Relaxed surfaces of PtZnMg (Imma)

Miller indices refer to the conventional cell with roughly a = 5.0 Å, b = 5.3 Å, c = 7.0 Å. A slab's termination, or an adsorbate's site, needn't be the most stable one. Unless it was free, the lattice is the bulk crystal's, which may come from another functional.

A (101) slab (12 Mg, 12 Pt and 12 Zn atoms), relaxed in RPBE:
36
Lattice="5.2111 0 0 -0.8015 9.4434 0 0 0 26.7581" pbc="T T F"
Zn 0.835 2.238 7.162
Mg 3.718 0.693 7.956
Mg 0.973 5.584 8.101
Zn -0.545 7.95 8.854
Zn 2.554 3.262 8.976
Pt 1.345 0.882 9.309
Pt 2.082 7.899 9.344
Pt -0.071 3.273 9.359
Pt 3.582 5.649 9.385
Mg 3.927 0.858 10.832
Mg 0.933 5.556 10.926
Zn 0.508 8.612 11.237
Zn 3.564 3.937 11.302
Mg 1.101 2.352 11.858
Mg 3.305 7.09 11.867
Zn 2.589 0.017 13.331
Pt 4.395 9.438 13.339
Pt 3.708 2.361 13.379
Zn -0.384 4.705 13.427
Pt 2.22 4.727 13.419
Pt 0.702 7.083 13.379
Mg 1.104 2.37 14.9
Mg 3.31 7.075 14.891
Zn 3.852 0.785 15.456
Zn 0.895 5.553 15.521
Mg 0.471 8.609 15.832
Mg 3.489 3.864 15.926
Pt 2.276 1.448 17.399
Pt 0.86 3.84 17.449
Pt 4.533 6.266 17.414
Pt 3.033 8.516 17.373
Zn 4.862 1.46 17.782
Zn 1.948 6.215 17.904
Mg 0.43 8.581 18.657
Mg 3.698 4.029 18.802
Zn 1.37 2.484 19.596

A (101) slab with C added as an adsorbate (1 C, 24 Mg, 24 Pt and 24 Zn atoms), relaxed in RPBE with the first 42 atoms held:
73
Lattice="4.4096 9.4434 0 -10.4222 0 0 0 0 26.7581" pbc="T T F"
Zn -4.376 2.238 5.912
Zn 0.835 2.238 5.912
Mg -6.704 0.693 6.706
Mg -1.493 0.693 6.706
Mg -4.238 5.584 6.851
Mg 0.973 5.584 6.851
Zn -5.756 7.95 7.604
Zn -0.545 7.95 7.604
Zn -7.869 3.262 7.726
Zn -2.657 3.262 7.726
Pt -9.078 0.882 8.059
Pt -3.866 0.882 8.059
Pt -5.282 3.273 8.109
Pt -0.071 3.273 8.109
Pt -6.84 5.649 8.135
Pt -1.629 5.649 8.135
Pt -3.129 7.899 8.094
Pt 2.082 7.899 8.094
Mg -6.495 0.858 9.582
Mg -1.284 0.858 9.582
Mg -4.279 5.556 9.676
Mg 0.933 5.556 9.676
Zn -4.703 8.612 9.987
Zn 0.508 8.612 9.987
Zn -6.858 3.937 10.052
Zn -1.647 3.937 10.052
Mg -9.321 2.352 10.608
Mg -4.11 2.352 10.608
Mg -1.907 7.09 10.617
Mg 3.305 7.09 10.617
Zn -7.833 0.017 12.081
Zn -2.622 0.017 12.081
Pt -6.714 2.361 12.129
Pt -1.503 2.361 12.129
Pt -4.509 7.083 12.129
Pt 0.702 7.083 12.129
Pt -0.816 9.438 12.089
Pt 4.395 9.438 12.089
Pt -8.202 4.727 12.169
Zn -5.595 4.705 12.177
Pt -2.991 4.727 12.169
Zn -0.384 4.705 12.177
Mg 1.104 2.384 13.633
Mg -1.865 7.072 13.639
Mg 3.271 7.078 13.629
Mg -4.108 2.357 13.667
Zn -4.292 5.569 14.245
Zn -6.499 0.848 14.252
Zn -1.376 0.805 14.251
Zn 0.899 5.503 14.293
Mg -4.751 8.585 14.521
Mg 0.466 8.638 14.598
Mg -1.736 3.861 14.651
Mg -6.915 3.876 14.956
Pt -8.326 1.311 16.008
Pt -4.249 3.852 16.088
Pt -5.845 6.361 16.098
Pt -2.142 8.502 16.083
Pt -2.973 1.446 16.238
Pt 0.782 3.752 16.216
Pt -0.652 6.216 16.195
Pt 2.931 8.483 16.152
Zn -0.4 1.424 16.666
Zn 2.004 6.067 16.717
Zn -3.211 6.224 16.661
Zn -5.756 1.504 16.776
Mg -4.787 8.536 17.37
Mg 0.407 8.567 17.412
Mg -1.657 3.892 17.515
Zn -7.817 3.038 17.9
Mg -5.598 4.883 18.202
Zn -3.972 2.391 18.482
C -5.921 2.765 18.464

A (101) slab with C added as an adsorbate (1 C, 24 Mg, 24 Pt and 24 Zn atoms), relaxed in RPBE with the first 42 atoms held:
73
Lattice="4.4096 9.4434 0 -10.4222 0 0 0 0 26.7581" pbc="T T F"
Zn -4.376 2.238 5.912
Zn 0.835 2.238 5.912
Mg -6.704 0.693 6.706
Mg -1.493 0.693 6.706
Mg -4.238 5.584 6.851
Mg 0.973 5.584 6.851
Zn -5.756 7.95 7.604
Zn -0.545 7.95 7.604
Zn -7.869 3.262 7.726
Zn -2.657 3.262 7.726
Pt -9.078 0.882 8.059
Pt -3.866 0.882 8.059
Pt -5.282 3.273 8.109
Pt -0.071 3.273 8.109
Pt -6.84 5.649 8.135
Pt -1.629 5.649 8.135
Pt -3.129 7.899 8.094
Pt 2.082 7.899 8.094
Mg -6.495 0.858 9.582
Mg -1.284 0.858 9.582
Mg -4.279 5.556 9.676
Mg 0.933 5.556 9.676
Zn -4.703 8.612 9.987
Zn 0.508 8.612 9.987
Zn -6.858 3.937 10.052
Zn -1.647 3.937 10.052
Mg -9.321 2.352 10.608
Mg -4.11 2.352 10.608
Mg -1.907 7.09 10.617
Mg 3.305 7.09 10.617
Zn -7.833 0.017 12.081
Zn -2.622 0.017 12.081
Pt -6.714 2.361 12.129
Pt -1.503 2.361 12.129
Pt -4.509 7.083 12.129
Pt 0.702 7.083 12.129
Pt -0.816 9.438 12.089
Pt 4.395 9.438 12.089
Pt -8.202 4.727 12.169
Zn -5.595 4.705 12.177
Pt -2.991 4.727 12.169
Zn -0.384 4.705 12.177
Mg -9.291 2.328 13.572
Mg -4.117 2.336 13.587
Mg -7.101 7.09 13.61
Mg -1.902 7.062 13.637
Zn 0.909 5.634 14.226
Zn -6.581 0.79 14.258
Zn -1.313 0.819 14.294
Zn -4.284 5.576 14.257
Mg 0.448 8.575 14.541
Mg -4.729 8.584 14.57
Mg -6.958 3.884 14.841
Mg -1.76 3.855 14.842
Pt 0.862 3.753 15.906
Pt -4.438 3.753 16.029
Pt -3.16 1.309 16.074
Pt -5.826 6.305 16.14
Pt 2.955 8.453 16.137
Pt -8.282 1.313 16.207
Pt -0.614 6.214 16.203
Pt -2.199 8.468 16.162
Zn -5.712 1.519 16.723
Zn -3.177 6.073 16.724
Zn 2.048 6.06 16.695
Zn -0.8 1.307 17.123
Mg -4.829 8.467 17.417
Mg 0.378 8.474 17.379
C 0.86 2.381 17.48
Zn -2.948 3.058 17.991
Mg -0.494 4.259 18.108
Mg -5.911 4.549 18.103
Zn -7.964 2.996 18.563

A (101) slab with C added as an adsorbate (1 C, 24 Mg, 24 Pt and 24 Zn atoms), relaxed in RPBE with the first 42 atoms held:
73
Lattice="4.4096 9.4434 0 -10.4222 0 0 0 0 26.7581" pbc="T T F"
Zn -4.376 2.238 5.912
Zn 0.835 2.238 5.912
Mg -6.704 0.693 6.706
Mg -1.493 0.693 6.706
Mg -4.238 5.584 6.851
Mg 0.973 5.584 6.851
Zn -5.756 7.95 7.604
Zn -0.545 7.95 7.604
Zn -7.869 3.262 7.726
Zn -2.657 3.262 7.726
Pt -9.078 0.882 8.059
Pt -3.866 0.882 8.059
Pt -5.282 3.273 8.109
Pt -0.071 3.273 8.109
Pt -6.84 5.649 8.135
Pt -1.629 5.649 8.135
Pt -3.129 7.899 8.094
Pt 2.082 7.899 8.094
Mg -6.495 0.858 9.582
Mg -1.284 0.858 9.582
Mg -4.279 5.556 9.676
Mg 0.933 5.556 9.676
Zn -4.703 8.612 9.987
Zn 0.508 8.612 9.987
Zn -6.858 3.937 10.052
Zn -1.647 3.937 10.052
Mg -9.321 2.352 10.608
Mg -4.11 2.352 10.608
Mg -1.907 7.09 10.617
Mg 3.305 7.09 10.617
Zn -7.833 0.017 12.081
Zn -2.622 0.017 12.081
Pt -6.714 2.361 12.129
Pt -1.503 2.361 12.129
Pt -4.509 7.083 12.129
Pt 0.702 7.083 12.129
Pt -0.816 9.438 12.089
Pt 4.395 9.438 12.089
Pt -8.202 4.727 12.169
Zn -5.595 4.705 12.177
Pt -2.991 4.727 12.169
Zn -0.384 4.705 12.177
Mg -9.313 2.368 13.63
Mg -4.14 2.36 13.649
Mg -7.109 7.059 13.636
Mg -1.899 7.097 13.643
Zn -6.553 0.805 14.234
Zn -1.368 0.813 14.236
Zn -4.27 5.524 14.263
Zn 0.946 5.597 14.313
Mg -1.724 3.88 14.637
Mg -4.749 8.611 14.555
Mg 0.469 8.597 14.574
Mg -6.987 3.869 14.957
Pt 0.637 3.73 16.016
Pt -8.263 1.342 16.095
Pt -3.047 1.418 16.121
Pt -5.757 6.403 16.1
Pt 2.966 8.49 16.108
Pt -4.375 3.816 16.172
Pt -0.643 6.286 16.191
Pt -2.171 8.535 16.164
Zn -0.425 1.423 16.677
Zn -5.645 1.575 16.677
Zn -3.181 6.156 16.739
Zn 2.15 6.089 16.922
Zn -2.066 3.585 17.371
Mg -4.755 8.587 17.419
Mg 0.425 8.551 17.374
Zn -8.332 2.883 18.063
Mg -6.063 4.662 18.086
Mg 0.118 5.053 18.454
C -8.176 4.783 18.565

A (101) slab with O added as an adsorbate (24 Mg, 1 O, 24 Pt and 24 Zn atoms), relaxed in RPBE with the first 42 atoms held:
73
Lattice="4.4096 9.4434 0 -10.4222 0 0 0 0 26.7581" pbc="T T F"
Zn -4.376 2.238 5.912
Zn 0.835 2.238 5.912
Mg -6.704 0.693 6.706
Mg -1.493 0.693 6.706
Mg -4.238 5.584 6.851
Mg 0.973 5.584 6.851
Zn -5.756 7.95 7.604
Zn -0.545 7.95 7.604
Zn -7.869 3.262 7.726
Zn -2.657 3.262 7.726
Pt -9.078 0.882 8.059
Pt -3.866 0.882 8.059
Pt -5.282 3.273 8.109
Pt -0.071 3.273 8.109
Pt -6.84 5.649 8.135
Pt -1.629 5.649 8.135
Pt -3.129 7.899 8.094
Pt 2.082 7.899 8.094
Mg -6.495 0.858 9.582
Mg -1.284 0.858 9.582
Mg -4.279 5.556 9.676
Mg 0.933 5.556 9.676
Zn -4.703 8.612 9.987
Zn 0.508 8.612 9.987
Zn -6.858 3.937 10.052
Zn -1.647 3.937 10.052
Mg -9.321 2.352 10.608
Mg -4.11 2.352 10.608
Mg -1.907 7.09 10.617
Mg 3.305 7.09 10.617
Zn -7.833 0.017 12.081
Zn -2.622 0.017 12.081
Pt -6.714 2.361 12.129
Pt -1.503 2.361 12.129
Pt -4.509 7.083 12.129
Pt 0.702 7.083 12.129
Pt -0.816 9.438 12.089
Pt 4.395 9.438 12.089
Pt -8.202 4.727 12.169
Zn -5.595 4.705 12.177
Pt -2.991 4.727 12.169
Zn -0.384 4.705 12.177
Mg -9.301 2.388 13.619
Mg -4.095 2.379 13.629
Mg -7.107 7.079 13.637
Mg -1.897 7.079 13.633
Zn -6.571 0.805 14.224
Zn -1.322 0.828 14.242
Zn 0.903 5.546 14.253
Zn -4.288 5.565 14.26
Mg -4.743 8.609 14.566
Mg 0.474 8.604 14.555
Mg -1.722 3.874 14.927
Mg -6.942 3.877 14.964
Pt -8.249 1.391 16.111
Pt -3.044 1.368 16.096
Pt -4.389 3.801 16.11
Pt 0.852 3.795 16.11
Pt -0.596 6.351 16.15
Pt -2.197 8.525 16.132
Pt 3.047 8.54 16.146
Pt -5.794 6.342 16.165
Zn -5.63 1.523 16.62
Zn 2.054 6.16 16.637
Zn -0.425 1.555 16.713
Zn -3.158 6.133 16.713
Mg -4.769 8.58 17.403
Mg 0.445 8.569 17.388
Zn -2.838 3.045 18.025
Zn -8.163 2.972 18.131
Mg -0.62 4.643 18.135
Mg -5.813 4.667 18.236
O -7.082 3.808 19.334

A (101) slab with O added as an adsorbate (24 Mg, 1 O, 24 Pt and 24 Zn atoms), relaxed in RPBE with the first 42 atoms held:
73
Lattice="4.4096 9.4434 0 -10.4222 0 0 0 0 26.7581" pbc="T T F"
Zn -4.376 2.238 5.912
Zn 0.835 2.238 5.912
Mg -6.704 0.693 6.706
Mg -1.493 0.693 6.706
Mg -4.238 5.584 6.851
Mg 0.973 5.584 6.851
Zn -5.756 7.95 7.604
Zn -0.545 7.95 7.604
Zn -7.869 3.262 7.726
Zn -2.657 3.262 7.726
Pt -9.078 0.882 8.059
Pt -3.866 0.882 8.059
Pt -5.282 3.273 8.109
Pt -0.071 3.273 8.109
Pt -6.84 5.649 8.135
Pt -1.629 5.649 8.135
Pt -3.129 7.899 8.094
Pt 2.082 7.899 8.094
Mg -6.495 0.858 9.582
Mg -1.284 0.858 9.582
Mg -4.279 5.556 9.676
Mg 0.933 5.556 9.676
Zn -4.703 8.612 9.987
Zn 0.508 8.612 9.987
Zn -6.858 3.937 10.052
Zn -1.647 3.937 10.052
Mg -9.321 2.352 10.608
Mg -4.11 2.352 10.608
Mg -1.907 7.09 10.617
Mg 3.305 7.09 10.617
Zn -7.833 0.017 12.081
Zn -2.622 0.017 12.081
Pt -6.714 2.361 12.129
Pt -1.503 2.361 12.129
Pt -4.509 7.083 12.129
Pt 0.702 7.083 12.129
Pt -0.816 9.438 12.089
Pt 4.395 9.438 12.089
Pt -8.202 4.727 12.169
Zn -5.595 4.705 12.177
Pt -2.991 4.727 12.169
Zn -0.384 4.705 12.177
Mg -4.106 2.342 13.598
Mg 1.085 2.371 13.627
Mg -7.103 7.077 13.636
Mg -1.896 7.098 13.619
Zn -6.569 0.812 14.248
Zn -1.362 0.803 14.235
Zn 0.939 5.549 14.244
Zn -4.245 5.61 14.292
Mg -4.753 8.606 14.561
Mg 0.473 8.626 14.552
Mg -7.003 3.865 14.896
Mg -1.766 3.882 14.887
Pt -4.48 3.745 15.987
Pt -8.302 1.374 16.103
Pt -3.054 1.38 16.121
Pt 0.75 3.816 16.115
Pt -0.584 6.414 16.064
Pt -2.263 8.493 16.149
Pt 3.032 8.52 16.144
Pt -5.803 6.321 16.164
Zn -5.682 1.496 16.686
Zn -0.468 1.542 16.677
Zn 2.047 6.142 16.695
Zn -3.133 6.02 16.995
Mg -4.796 8.547 17.389
Mg 0.43 8.587 17.393
Zn -2.957 3.08 17.964
Zn -8.195 3.048 18.066
Mg -5.896 4.561 18.092
Mg -0.615 4.872 18.171
O -2.482 4.789 18.659

A (101) slab with O added as an adsorbate (24 Mg, 1 O, 24 Pt and 24 Zn atoms), relaxed in RPBE with the first 42 atoms held:
73
Lattice="4.4096 9.4434 0 -10.4222 0 0 0 0 26.7581" pbc="T T F"
Zn -4.376 2.238 5.912
Zn 0.835 2.238 5.912
Mg -6.704 0.693 6.706
Mg -1.493 0.693 6.706
Mg -4.238 5.584 6.851
Mg 0.973 5.584 6.851
Zn -5.756 7.95 7.604
Zn -0.545 7.95 7.604
Zn -7.869 3.262 7.726
Zn -2.657 3.262 7.726
Pt -9.078 0.882 8.059
Pt -3.866 0.882 8.059
Pt -5.282 3.273 8.109
Pt -0.071 3.273 8.109
Pt -6.84 5.649 8.135
Pt -1.629 5.649 8.135
Pt -3.129 7.899 8.094
Pt 2.082 7.899 8.094
Mg -6.495 0.858 9.582
Mg -1.284 0.858 9.582
Mg -4.279 5.556 9.676
Mg 0.933 5.556 9.676
Zn -4.703 8.612 9.987
Zn 0.508 8.612 9.987
Zn -6.858 3.937 10.052
Zn -1.647 3.937 10.052
Mg -9.321 2.352 10.608
Mg -4.11 2.352 10.608
Mg -1.907 7.09 10.617
Mg 3.305 7.09 10.617
Zn -7.833 0.017 12.081
Zn -2.622 0.017 12.081
Pt -6.714 2.361 12.129
Pt -1.503 2.361 12.129
Pt -4.509 7.083 12.129
Pt 0.702 7.083 12.129
Pt -0.816 9.438 12.089
Pt 4.395 9.438 12.089
Pt -8.202 4.727 12.169
Zn -5.595 4.705 12.177
Pt -2.991 4.727 12.169
Zn -0.384 4.705 12.177
Mg -9.276 2.337 13.609
Mg 3.303 7.074 13.642
Mg -4.139 2.376 13.671
Mg -1.883 7.081 13.668
Zn -6.521 0.765 14.221
Zn -1.336 0.847 14.242
Zn -4.301 5.531 14.288
Zn 0.816 5.569 14.264
Mg -1.72 3.865 14.608
Mg -4.74 8.589 14.576
Mg 0.495 8.642 14.588
Mg -6.961 3.855 14.878
Pt -8.182 1.334 16.058
Pt -2.966 1.506 16.147
Pt 0.777 3.72 16.052
Pt 3.075 8.599 16.134
Pt -4.394 3.832 16.236
Pt -5.8 6.355 16.186
Pt -2.095 8.491 16.155
Pt -0.606 6.187 16.393
Zn 2.066 6.268 16.411
Zn -5.565 1.539 16.644
Zn -0.382 1.494 16.749
Zn -3.207 6.182 16.735
Zn -1.898 3.799 17.296
Mg -4.739 8.604 17.437
Mg 0.491 8.571 17.402
Mg -6.5 4.448 17.952
Zn -8.595 2.361 18.284
Mg 0.689 4.993 18.468
O -8.097 4.075 19.067

A (101) slab (24 Mg, 24 Pt and 24 Zn atoms), relaxed in RPBE with the first 42 atoms held:
72
Lattice="4.4096 9.4434 0 -10.4222 0 0 0 0 26.7581" pbc="T T F"
Zn -4.376 2.238 5.912
Zn 0.835 2.238 5.912
Mg -6.704 0.693 6.706
Mg -1.493 0.693 6.706
Mg -4.238 5.584 6.851
Mg 0.973 5.584 6.851
Zn -5.756 7.95 7.604
Zn -0.545 7.95 7.604
Zn -7.869 3.262 7.726
Zn -2.657 3.262 7.726
Pt -9.078 0.882 8.059
Pt -3.866 0.882 8.059
Pt -5.282 3.273 8.109
Pt -0.071 3.273 8.109
Pt -6.84 5.649 8.135
Pt -1.629 5.649 8.135
Pt -3.129 7.899 8.094
Pt 2.082 7.899 8.094
Mg -6.495 0.858 9.582
Mg -1.284 0.858 9.582
Mg -4.279 5.556 9.676
Mg 0.933 5.556 9.676
Zn -4.703 8.612 9.987
Zn 0.508 8.612 9.987
Zn -6.858 3.937 10.052
Zn -1.647 3.937 10.052
Mg -9.321 2.352 10.608
Mg -4.11 2.352 10.608
Mg -1.907 7.09 10.617
Mg 3.305 7.09 10.617
Zn -7.833 0.017 12.081
Zn -2.622 0.017 12.081
Pt -6.714 2.361 12.129
Pt -1.503 2.361 12.129
Pt -4.509 7.083 12.129
Pt 0.702 7.083 12.129
Pt -0.816 9.438 12.089
Pt 4.395 9.438 12.089
Pt -8.202 4.727 12.169
Zn -5.595 4.705 12.177
Pt -2.991 4.727 12.169
Zn -0.384 4.705 12.177
Mg -9.31 2.376 13.614
Mg -4.1 2.376 13.615
Mg -7.11 7.076 13.633
Mg -1.899 7.076 13.633
Zn -6.546 0.811 14.237
Zn -1.336 0.812 14.239
Zn -4.301 5.569 14.256
Zn 0.909 5.568 14.255
Mg -4.742 8.595 14.56
Mg 0.47 8.596 14.559
Mg -6.954 3.874 14.904
Mg -1.743 3.875 14.902
Pt -8.272 1.363 16.091
Pt -3.062 1.364 16.094
Pt -4.398 3.785 16.069
Pt 0.814 3.784 16.067
Pt -5.817 6.342 16.151
Pt -0.605 6.342 16.152
Pt -2.197 8.529 16.153
Pt 3.015 8.53 16.153
Zn -5.666 1.539 16.694
Zn -0.452 1.537 16.693
Zn -3.168 6.133 16.684
Zn 2.043 6.135 16.68
Mg -4.79 8.564 17.391
Mg 0.421 8.565 17.389
Zn -8.129 3.032 18.046
Zn -2.905 3.047 18.04
Mg -5.881 4.593 18.108
Mg -0.654 4.599 18.115
